Relaxed structures from a DFT study of a vacancy of Si in SiC (F-43m)

They can include metastable forms and reference structures, such as a clean host or a free molecule. Learned potentials proposed many of the starting structures, and made any amorphous part.

A periodic cell (C128Si127, charge +1, net moment 1 μB), relaxed in HSE06:
255
Lattice="-8.6976 8.6976 8.6976 8.6976 -8.6976 8.6976 8.6976 8.6976 -8.6976" pbc="T T T"
C 7.609 7.612 -7.61
Si 8.692 6.526 -6.52
C 7.609 5.437 -5.435
C 5.435 7.611 -5.436
C 9.782 7.611 -5.434
Si 8.699 4.352 -4.352
Si 4.349 4.35 -4.35
Si 6.522 6.524 -4.349
Si 4.348 8.696 -4.349
Si 8.695 8.698 -4.347
Si 6.52 10.87 -4.347
C 3.262 3.261 -3.262
C 7.611 3.265 -3.265
C 11.96 3.261 -3.262
C 5.435 5.436 -3.262
C 9.785 5.437 -3.263
C 7.609 7.61 -3.261
C 5.435 9.785 -3.261
Si 4.348 2.181 -2.176
Si 13.047 2.174 -2.175
Si 2.174 4.35 -2.174
Si 6.523 4.352 -2.176
Si 10.874 4.35 -2.178
Si 4.348 6.523 -2.175
Si 8.697 6.524 -2.175
Si 2.174 8.697 -2.175
Si 6.522 8.696 -2.174
Si 4.348 10.868 -2.174
C 3.257 1.095 -1.086
C 7.618 1.095 -1.079
C 5.435 3.262 -1.088
C 9.784 3.261 -1.088
C 3.261 5.436 -1.088
C 7.609 5.436 -1.089
C 1.087 7.61 -1.088
C 5.435 7.61 -1.088
C 3.262 9.785 -1.088
C 7.611 9.782 -1.086
C 5.439 11.95 -1.08
C 3.163 14.016 -0.971
Si 4.299 0.023 0.023
Si 17.39 0.003 0.003
Si 2.164 2.184 0.005
Si 6.522 2.184 -0.002
Si 10.873 2.173 -0.003
Si 4.347 4.352 0
Si 8.696 4.351 -0.003
Si 2.175 6.525 -0.001
Si 6.521 6.523 -0.002
Si 4.349 8.696 0
Si 8.699 8.695 0.001
Si 2.175 10.87 0
Si 6.528 10.862 0.007
Si 4.364 13.027 0.015
C 3.257 -1.086 1.094
C 7.618 -1.079 1.095
C 1.084 1.09 1.089
C 5.445 1.093 1.093
C 9.785 1.087 1.087
C 14.133 1.087 1.087
C -1.089 3.263 1.088
C 3.258 3.264 1.088
C 7.61 3.262 1.087
C 11.957 3.261 1.085
C 1.087 5.437 1.086
C 5.435 5.436 1.087
C 9.783 5.435 1.084
C 3.262 7.61 1.087
C 7.608 7.609 1.085
C 1.088 9.784 1.086
C 5.437 9.781 1.09
C 3.263 11.946 1.1
C -1.087 11.961 1.085
C 1.082 14.133 1.094
Si 4.348 -2.175 2.18
Si 13.047 -2.175 2.174
Si 2.164 0.005 2.183
Si 6.522 -0.001 2.184
Si 10.873 -0.003 2.173
Si 15.219 0 2.175
Si -0.005 2.177 2.177
Si 4.336 2.183 2.183
Si 8.696 2.173 2.173
Si 13.04 2.169 2.169
Si 10.866 4.345 2.167
Si 2.171 4.353 2.176
Si 6.521 4.351 2.174
Si 0.004 6.53 2.168
Si 4.349 6.524 2.175
Si 8.693 6.521 2.169
Si 2.177 8.698 2.172
Si 6.524 8.694 2.176
Si 0.003 10.876 2.17
Si 4.352 10.863 2.182
Si 2.175 13.045 2.174
C 3.262 -3.262 3.261
C 7.611 -3.264 3.264
C 11.96 -3.262 3.261
C 5.435 -1.088 3.262
C 9.784 -1.087 3.261
C -1.089 1.088 3.263
C 3.258 1.088 3.264
C 7.61 1.087 3.262
C 11.957 1.085 3.26
C 1.085 3.263 3.263
C 5.436 3.261 3.261
C 9.783 3.259 3.259
C 14.134 3.258 3.258
C -1.084 5.436 3.257
C 3.26 5.436 3.262
C 7.61 5.435 3.26
C 11.955 5.434 3.255
C 1.089 7.611 3.26
C 5.436 7.609 3.263
C 9.779 7.611 3.253
C -1.085 9.788 3.258
C 3.262 9.78 3.265
C 1.088 11.96 3.261
C 5.436 11.956 3.265
Si 4.349 -4.35 4.35
Si 2.174 -2.174 4.349
Si 10.866 2.167 4.345
Si 8.694 4.346 4.346
Si 13.012 4.338 4.338
Si 2.175 6.524 4.348
Si 6.524 6.523 4.349
Si 10.865 6.508 4.339
Si -2.167 6.555 4.332
Si 0.01 8.706 4.338
Si -2.169 10.883 4.338
Si 2.178 10.874 4.346
Si 8.699 -4.352 4.352
Si 6.523 -2.176 4.352
Si 10.874 -2.177 4.35
Si 4.347 0.001 4.352
Si 8.696 -0.003 4.35
Si 2.171 2.177 4.352
Si 6.521 2.174 4.35
Si -0.001 4.351 4.35
Si 4.346 4.351 4.35
Si 4.35 8.695 4.351
Si 6.524 10.869 4.352
C -3.145 5.323 5.323
C 7.609 -5.435 5.437
C 5.435 -3.262 5.436
C 9.785 -3.262 5.436
C 3.261 -1.087 5.435
C 7.609 -1.088 5.436
C 11.958 -1.087 5.435
C 1.087 1.087 5.436
C 5.435 1.087 5.435
C 9.783 1.085 5.435
C -1.084 3.257 5.435
C 3.26 3.262 5.436
C 7.61 3.261 5.434
C 11.955 3.255 5.434
C 1.085 5.437 5.437
C 5.437 5.435 5.435
C 9.785 5.434 5.434
C -1.08 7.614 5.431
C 3.261 7.609 5.437
C 7.612 7.609 5.436
C -3.26 9.794 5.428
C 1.089 9.786 5.434
C 5.436 9.783 5.437
Si 8.692 -6.519 6.526
Si 6.522 -4.348 6.524
Si 4.348 -2.175 6.523
Si 8.697 -2.175 6.523
Si 2.175 -0.001 6.524
Si 6.521 -0.001 6.523
Si 0.004 2.168 6.529
Si 4.349 2.175 6.524
Si 8.693 2.17 6.52
Si 2.175 4.349 6.524
Si 6.524 4.349 6.522
Si 10.865 4.34 6.507
Si 0.005 6.523 6.523
Si 4.349 6.523 6.523
Si 8.698 6.523 6.522
Si -6.532 8.704 6.538
Si -2.152 8.725 6.474
Si 2.177 8.698 6.521
Si 6.524 8.697 6.523
Si 0.009 10.882 6.51
Si -2.167 4.332 6.555
C 7.609 -7.61 7.612
C 5.435 -5.436 7.61
C 9.782 -5.434 7.611
C 3.261 -3.262 7.61
C 7.609 -3.261 7.61
C 1.087 -1.088 7.61
C 5.435 -1.088 7.61
C 3.262 1.087 7.61
C 7.608 1.085 7.609
C 1.089 3.26 7.61
C 5.436 3.263 7.608
C 9.779 3.254 7.61
C -1.08 5.431 7.614
C 3.261 5.437 7.609
C 7.612 5.437 7.609
C -7.612 7.613 7.613
C 1.086 7.61 7.609
C 5.437 7.61 7.61
C 3.261 9.784 7.609
C -3.094 7.774 7.774
Si 6.521 -6.522 8.697
Si 4.348 -4.349 8.696
Si 8.695 -4.346 8.698
Si 2.174 -2.175 8.696
Si 6.522 -2.174 8.696
Si 4.349 0 8.696
Si 8.699 0.001 8.694
Si 2.177 2.173 8.698
Si 6.524 2.176 8.694
Si 0.01 4.338 8.705
Si 8.698 4.349 8.696
Si 4.35 4.351 8.695
Si -6.532 6.538 8.704
Si -2.152 6.475 8.725
Si 2.177 6.522 8.698
Si 6.524 6.524 8.697
Si 0.008 8.697 8.696
Si 4.348 8.696 8.696
C 5.435 -3.261 9.784
C 3.262 -1.087 9.784
C 7.611 -1.086 9.781
C 1.088 1.087 9.784
C 5.437 1.09 9.78
C -1.085 3.258 9.788
C 3.262 3.266 9.78
C -3.26 5.428 9.794
C 1.089 5.434 9.785
C 5.436 5.437 9.783
C 3.261 7.61 9.784
Si 6.52 -4.347 10.869
Si 4.348 -2.174 10.867
Si 2.175 0 10.87
Si 6.528 0.007 10.861
Si 0.003 2.17 10.875
Si 4.352 2.182 10.862
Si -2.169 4.338 10.883
Si 2.178 4.346 10.873
Si 6.524 4.352 10.869
Si 0.009 6.511 10.882
C 5.439 -1.08 11.949
C 3.262 1.1 11.946
C -1.087 1.086 11.96
C 1.088 3.262 11.959
C 5.436 3.265 11.955
Si 0 -0.001 13.046
Si 4.364 0.015 13.026
Si 2.175 2.175 13.045
C 3.162 -0.97 14.016
C 1.082 1.094 14.133

A periodic cell (C128Si127, net moment 2 μB), relaxed in r2SCAN:
255
Lattice="-8.7134 8.7134 8.7134 8.7134 -8.7134 8.7134 8.7134 8.7134 -8.7134" pbc="T T T"
C 7.623 7.626 -7.623
Si 8.709 6.538 -6.532
Si 6.534 8.714 -6.534
C 7.622 5.447 -5.444
C 5.445 7.625 -5.446
Si 4.357 4.356 -4.357
Si 8.714 4.358 -4.358
Si 6.533 6.535 -4.356
Si 4.356 8.714 -4.356
C 3.268 3.266 -3.267
C 7.625 3.27 -3.269
C 11.982 3.269 -3.268
C 5.445 5.445 -3.267
C 9.803 5.447 -3.269
C 3.268 7.624 -3.267
C 7.623 7.625 -3.267
C 5.445 9.804 -3.267
Si 8.72 2.185 -2.181
Si 13.07 2.178 -2.179
Si 2.178 4.356 -2.178
Si 6.534 4.356 -2.179
Si 10.894 4.359 -2.179
Si 4.356 6.535 -2.178
Si 8.713 6.535 -2.179
Si 2.178 8.714 -2.179
Si 6.534 8.714 -2.178
Si 4.356 10.893 -2.178
C 3.265 1.092 -1.087
C 7.637 1.101 -1.09
C 11.981 1.089 -1.09
C 1.088 3.269 -1.088
C 5.445 3.266 -1.09
C 9.806 3.271 -1.091
C 3.267 5.445 -1.09
C 7.623 5.445 -1.091
C 1.089 7.624 -1.09
C 5.444 7.624 -1.09
C 3.267 9.803 -1.09
C 5.449 11.975 -1.084
C 3.151 14.03 -0.973
Si -0.002 0.002 0.002
Si 4.343 0.003 0.002
Si 8.713 0 0
Si 2.176 2.18 0.002
Si 6.535 2.178 -0.001
Si 10.891 2.178 -0.002
Si -0.001 4.358 0.001
Si 4.356 4.356 -0.001
Si 8.712 4.356 -0.002
Si 2.179 6.536 -0.001
Si 6.533 6.534 -0.003
Si 4.357 8.714 0
Si 2.178 10.892 0
Si 6.538 10.887 0.004
Si 0 13.07 -0.001
C 3.265 -1.087 1.091
C 7.637 -1.09 1.101
C 11.981 -1.09 1.088
C 1.087 1.091 1.091
C 5.446 1.097 1.096
C 9.803 1.089 1.089
C 14.158 1.089 1.088
C -1.091 3.269 1.09
C 3.265 3.269 1.09
C 7.624 3.268 1.088
C 11.979 3.267 1.087
C 1.089 5.447 1.088
C 5.444 5.445 1.088
C 9.8 5.445 1.086
C -1.089 7.625 1.087
C 3.268 7.624 1.088
C 7.62 7.623 1.085
C 1.089 9.801 1.089
C 5.447 9.8 1.091
C -1.09 11.981 1.088
C 3.268 11.968 1.101
C 1.081 14.159 1.097
Si 8.72 -2.181 2.184
Si 13.07 -2.178 2.178
Si 2.176 0.002 2.18
Si 6.535 -0.001 2.178
Si 10.891 -0.001 2.178
Si -0.002 2.18 2.18
Si 4.354 2.182 2.182
Si 8.711 2.177 2.176
Si 13.066 2.176 2.175
Si -2.181 4.359 2.18
Si 2.177 4.358 2.179
Si 6.533 4.356 2.177
Si 10.887 4.354 2.173
Si 0.003 6.539 2.175
Si 4.357 6.535 2.178
Si 8.707 6.533 2.171
Si 2.18 8.714 2.178
Si 6.535 8.712 2.179
Si 0.001 10.894 2.176
Si 4.359 10.885 2.184
Si -2.178 13.072 2.177
Si 2.179 13.07 2.178
C 3.268 -3.267 3.266
C 7.626 -3.269 3.269
C 11.982 -3.268 3.268
C 1.088 -1.087 3.269
C 5.445 -1.09 3.266
C 9.806 -1.09 3.271
C -1.091 1.091 3.269
C 3.266 1.09 3.268
C 7.624 1.089 3.268
C 11.979 1.087 3.266
C 1.087 3.269 3.269
C 5.444 3.269 3.269
C 9.8 3.266 3.265
C 14.157 3.264 3.264
C -1.086 5.448 3.264
C 3.267 5.447 3.268
C 7.622 5.445 3.265
C 11.975 5.443 3.261
C 1.091 7.625 3.266
C 5.446 7.623 3.268
C 9.79 7.624 3.254
C -1.087 9.805 3.265
C 3.268 9.799 3.271
C -3.267 11.983 3.266
C 1.089 11.981 3.268
Si 10.882 6.523 4.346
Si -4.344 8.723 4.346
Si 4.357 -4.356 4.356
Si 8.714 -4.357 4.358
Si 2.178 -2.178 4.355
Si 6.534 -2.179 4.356
Si 10.894 -2.179 4.359
Si -0.001 0.001 4.358
Si 4.356 0 4.355
Si 8.712 -0.002 4.356
Si -2.181 2.181 4.359
Si 2.177 2.179 4.358
Si 6.533 2.178 4.356
Si 10.887 2.174 4.353
Si -0.002 4.359 4.359
Si 4.356 4.358 4.358
Si 8.71 4.354 4.354
Si 13.044 4.355 4.354
Si 2.178 6.536 4.357
Si 6.536 6.535 4.357
Si -2.176 6.561 4.354
Si 0.005 8.718 4.353
Si 4.357 8.711 4.359
Si -2.176 10.895 4.353
Si 2.18 10.892 4.356
C -3.166 5.344 5.344
C 7.622 -5.444 5.447
C 5.445 -3.267 5.445
C 9.803 -3.268 5.446
C 3.267 -1.089 5.445
C 7.623 -1.09 5.445
C 1.089 1.089 5.446
C 5.445 1.088 5.445
C 9.8 1.086 5.445
C -1.086 3.264 5.448
C 3.267 3.268 5.446
C 7.622 3.266 5.444
C 11.975 3.261 5.442
C 1.088 5.447 5.447
C 5.446 5.447 5.446
C 9.799 5.442 5.442
C -1.083 7.63 5.443
C 3.267 7.623 5.447
C 7.625 7.624 5.446
C -3.264 9.806 5.442
C 1.092 9.805 5.445
C 5.446 9.802 5.447
Si 8.709 -6.531 6.537
Si 6.533 -4.355 6.535
Si 4.356 -2.178 6.535
Si 8.713 -2.179 6.535
Si 2.179 -0.001 6.535
Si 6.532 -0.002 6.534
Si 0.003 2.176 6.539
Si 4.356 2.179 6.534
Si 8.707 2.172 6.532
Si 10.882 4.347 6.521
Si 2.178 4.357 6.535
Si 6.536 4.357 6.534
Si -0.001 6.536 6.535
Si 4.357 6.535 6.535
Si 8.716 6.535 6.534
Si -6.538 8.716 6.547
Si -2.169 8.723 6.521
Si 2.178 8.713 6.534
Si 6.536 8.713 6.535
Si -4.357 10.889 6.534
Si -2.176 4.355 6.56
C 7.623 -7.623 7.625
C 5.445 -5.445 7.624
C 3.268 -3.266 7.624
C 7.623 -3.267 7.624
C 1.089 -1.09 7.624
C 5.444 -1.09 7.624
C -1.089 1.087 7.625
C 3.268 1.089 7.624
C 7.62 1.085 7.623
C 1.091 3.267 7.625
C 5.446 3.269 7.623
C 9.79 3.255 7.623
C -1.083 5.443 7.63
C 3.267 5.447 7.623
C 7.625 5.447 7.623
C -7.627 7.627 7.626
C 1.088 7.624 7.624
C 5.446 7.624 7.624
C -3.139 7.741 7.74
Si 6.534 -6.534 8.714
Si 4.356 -4.356 8.713
Si 2.178 -2.178 8.713
Si 6.534 -2.178 8.713
Si 0 -0.001 8.713
Si 4.356 0 8.713
Si 8.713 0 8.712
Si 2.179 2.178 8.713
Si 6.535 2.179 8.711
Si -4.344 4.347 8.722
Si 0.004 4.354 8.717
Si 4.357 4.359 8.711
Si -6.538 6.548 8.716
Si -2.169 6.522 8.722
Si 2.178 6.535 8.713
Si 6.536 6.536 8.713
Si 4.356 8.713 8.712
C 5.445 -3.266 9.803
C 3.267 -1.089 9.803
C 1.089 1.089 9.801
C 5.446 1.091 9.799
C -1.087 3.266 9.804
C 3.268 3.271 9.798
C -3.264 5.442 9.806
C 1.092 5.445 9.804
C 5.446 5.447 9.801
Si 4.356 -2.177 10.892
Si 2.177 0.001 10.891
Si 6.538 0.005 10.887
Si 0.001 2.177 10.893
Si 4.359 2.185 10.885
Si -2.176 4.354 10.895
Si 2.18 4.356 10.892
Si -4.356 6.535 10.889
C 5.449 -1.083 11.974
C -1.09 1.089 11.981
C 3.268 1.102 11.968
C -3.266 3.266 11.983
C 1.089 3.268 11.981
Si 0 0 13.069
Si -2.178 2.178 13.071
Si 2.179 2.178 13.069
C 3.151 -0.972 14.03
C 1.081 1.097 14.158

A periodic cell (C128Si127, net moment 2 μB), relaxed in HSE06:
255
Lattice="-8.6976 8.6976 8.6976 8.6976 -8.6976 8.6976 8.6976 8.6976 -8.6976" pbc="T T T"
C 7.609 7.612 -7.609
Si 8.692 6.525 -6.518
Si 6.522 8.699 -6.522
C 7.607 5.437 -5.433
C 5.435 7.611 -5.435
Si 4.349 4.348 -4.348
Si 8.698 4.35 -4.349
Si 6.521 6.524 -4.347
Si 4.348 8.698 -4.348
C 3.262 3.26 -3.261
C 7.611 3.263 -3.262
C 11.96 3.262 -3.262
C 5.435 5.436 -3.261
C 9.785 5.437 -3.262
C 3.262 7.611 -3.26
C 7.609 7.611 -3.261
C 5.435 9.786 -3.261
Si 8.704 2.181 -2.176
Si 13.046 2.174 -2.174
Si 2.174 4.348 -2.174
Si 6.523 4.348 -2.175
Si 10.874 4.351 -2.175
Si 4.348 6.523 -2.174
Si 8.697 6.523 -2.175
Si 2.174 8.698 -2.174
Si 6.522 8.698 -2.174
Si 4.348 10.872 -2.174
C 3.259 1.089 -1.085
C 7.624 1.101 -1.087
C 11.959 1.087 -1.088
C 1.085 3.263 -1.086
C 5.435 3.26 -1.087
C 9.789 3.266 -1.088
C 3.261 5.435 -1.087
C 7.609 5.436 -1.088
C 1.087 7.61 -1.088
C 5.435 7.611 -1.088
C 3.261 9.785 -1.087
C 5.438 11.953 -1.082
C 3.141 14.002 -0.967
Si -0.003 0.002 0.002
Si 4.336 0.007 0.007
Si 8.698 0.001 0.001
Si 2.172 2.177 0.002
Si 6.524 2.175 0
Si 10.872 2.174 -0.001
Si -0.001 4.35 0.001
Si 4.348 4.348 0
Si 8.697 4.349 -0.002
Si 2.175 6.524 -0.001
Si 6.52 6.522 -0.002
Si 0 8.697 -0.001
Si 4.348 8.698 0
Si 8.697 8.696 0
Si 2.173 10.871 0.001
Si 6.526 10.867 0.004
Si -0.001 13.045 0
C 3.259 -1.085 1.089
C 7.624 -1.087 1.101
C 11.959 -1.088 1.087
C 1.085 1.089 1.089
C 5.437 1.096 1.097
C 9.786 1.088 1.088
C 14.133 1.086 1.086
C -1.089 3.263 1.088
C 3.26 3.263 1.089
C 7.61 3.263 1.087
C 11.958 3.261 1.086
C 1.088 5.437 1.086
C 5.435 5.435 1.087
C 9.783 5.435 1.085
C -1.087 7.611 1.086
C 3.262 7.61 1.087
C 7.606 7.61 1.083
C 1.086 9.783 1.088
C 5.436 9.782 1.089
C 3.261 11.945 1.101
C -1.089 11.959 1.087
C 1.077 14.132 1.097
Si 8.704 -2.176 2.182
Si 13.046 -2.174 2.175
Si 2.172 0.002 2.177
Si 6.524 0 2.175
Si 10.872 -0.001 2.175
Si -0.002 2.176 2.176
Si 4.347 2.179 2.179
Si 8.696 2.173 2.173
Si 13.043 2.171 2.171
Si 2.173 4.35 2.175
Si 6.522 4.348 2.174
Si 10.868 4.346 2.17
Si -2.177 4.35 2.176
Si 0.003 6.526 2.171
Si 4.348 6.523 2.175
Si 8.69 6.521 2.167
Si 2.175 8.697 2.174
Si 6.523 8.696 2.175
Si 0.001 10.873 2.173
Si 4.35 10.865 2.182
Si -2.175 13.048 2.174
Si 2.174 13.045 2.175
C 9.771 7.611 3.248
C 3.261 -3.261 3.26
C 7.611 -3.263 3.264
C 11.96 -3.262 3.262
C 1.085 -1.086 3.263
C 5.435 -1.088 3.26
C 9.789 -1.088 3.266
C -1.089 1.088 3.263
C 3.26 1.088 3.263
C 7.61 1.087 3.263
C 11.958 1.086 3.261
C 1.086 3.263 3.263
C 5.435 3.264 3.264
C 9.783 3.26 3.26
C 14.131 3.257 3.258
C -1.084 5.438 3.258
C 3.261 5.436 3.262
C 7.608 5.435 3.26
C 11.953 5.433 3.256
C 1.088 7.611 3.261
C 5.436 7.609 3.262
C -1.086 9.786 3.26
C 3.262 9.78 3.266
C -3.261 11.961 3.26
C 1.087 11.959 3.263
Si 4.349 -4.349 4.348
Si 2.174 -2.174 4.348
Si 6.522 -2.175 4.348
Si 4.348 0 4.348
Si 8.697 -0.002 4.349
Si 6.521 2.174 4.348
Si 10.868 2.169 4.346
Si 8.693 4.346 4.346
Si 13.021 4.344 4.344
Si -2.17 6.548 4.344
Si 2.174 6.523 4.349
Si 6.523 6.523 4.349
Si 10.859 6.509 4.335
Si -4.335 8.71 4.335
Si 0.004 8.702 4.346
Si -2.172 10.876 4.346
Si 2.176 10.872 4.349
Si 8.698 -4.349 4.35
Si 10.874 -2.175 4.351
Si -0.001 0.001 4.35
Si -2.177 2.176 4.351
Si 2.173 2.175 4.35
Si -0.002 4.35 4.351
Si 4.348 4.35 4.351
Si 4.349 8.695 4.351
C -3.162 5.336 5.336
C 7.607 -5.433 5.437
C 5.435 -3.261 5.436
C 9.785 -3.262 5.437
C 3.261 -1.087 5.435
C 7.609 -1.088 5.436
C 1.088 1.086 5.437
C 5.435 1.086 5.435
C 9.783 1.085 5.435
C -1.084 3.257 5.438
C 3.261 3.262 5.437
C 7.608 3.26 5.435
C 11.953 3.256 5.433
C 1.086 5.437 5.437
C 5.436 5.437 5.437
C 9.781 5.432 5.433
C -1.082 7.616 5.433
C 3.261 7.609 5.437
C 7.611 7.61 5.436
C -3.259 9.788 5.433
C 1.089 9.787 5.435
C 5.436 9.784 5.437
Si 8.692 -6.518 6.525
Si 6.521 -4.347 6.524
Si 4.348 -2.174 6.523
Si 8.697 -2.175 6.523
Si 2.175 -0.001 6.524
Si 6.52 -0.002 6.522
Si 0.003 2.171 6.526
Si 4.348 2.174 6.523
Si 8.69 2.167 6.521
Si -2.17 4.344 6.548
Si 2.174 4.349 6.523
Si 6.523 4.349 6.523
Si 10.859 4.335 6.51
Si -0.001 6.524 6.524
Si 4.348 6.523 6.524
Si 8.699 6.523 6.523
Si -6.531 8.705 6.536
Si -2.161 8.71 6.51
Si 2.174 8.698 6.523
Si 6.524 8.697 6.524
Si -4.349 10.87 6.523
C 7.609 -7.609 7.612
C 5.435 -5.435 7.611
C 3.262 -3.261 7.611
C 7.609 -3.261 7.611
C 1.087 -1.088 7.611
C 5.435 -1.088 7.611
C -1.087 1.086 7.611
C 3.262 1.087 7.611
C 7.606 1.083 7.61
C 9.771 3.248 7.611
C 1.088 3.261 7.611
C 5.436 3.262 7.609
C -1.082 5.433 7.616
C 3.261 5.437 7.609
C 7.611 5.436 7.61
C -7.613 7.612 7.613
C 1.086 7.611 7.611
C 5.436 7.61 7.61
C -3.13 7.73 7.731
Si 6.522 -6.522 8.699
Si 4.348 -4.348 8.698
Si 2.174 -2.175 8.698
Si 6.522 -2.174 8.698
Si 4.348 0 8.698
Si 2.175 2.174 8.698
Si 6.523 2.175 8.696
Si -4.336 4.335 8.71
Si 0.004 4.346 8.702
Si 4.349 4.351 8.695
Si -6.531 6.536 8.705
Si -2.161 6.509 8.711
Si 2.174 6.523 8.698
Si 6.524 6.524 8.698
Si 4.348 8.697 8.697
C 5.435 -3.261 9.786
C 3.261 -1.087 9.786
C 1.086 1.088 9.783
C 5.436 1.089 9.782
C -1.086 3.26 9.786
C 3.262 3.266 9.781
C -3.259 5.432 9.789
C 1.089 5.435 9.787
C 5.436 5.437 9.784
Si 4.348 -2.174 10.872
Si 2.173 0.001 10.871
Si 6.526 0.004 10.867
Si 0.001 2.173 10.873
Si 4.35 2.181 10.865
Si -2.172 4.346 10.876
Si 2.176 4.349 10.872
Si -4.349 6.523 10.871
C 3.261 1.1 11.946
C 5.438 -1.082 11.953
C -1.089 1.087 11.959
C -3.261 3.26 11.961
C 1.087 3.263 11.959
Si -0.001 0 13.045
Si -2.174 2.174 13.048
Si 2.174 2.175 13.045
C 3.141 -0.967 14.002
C 1.077 1.096 14.132
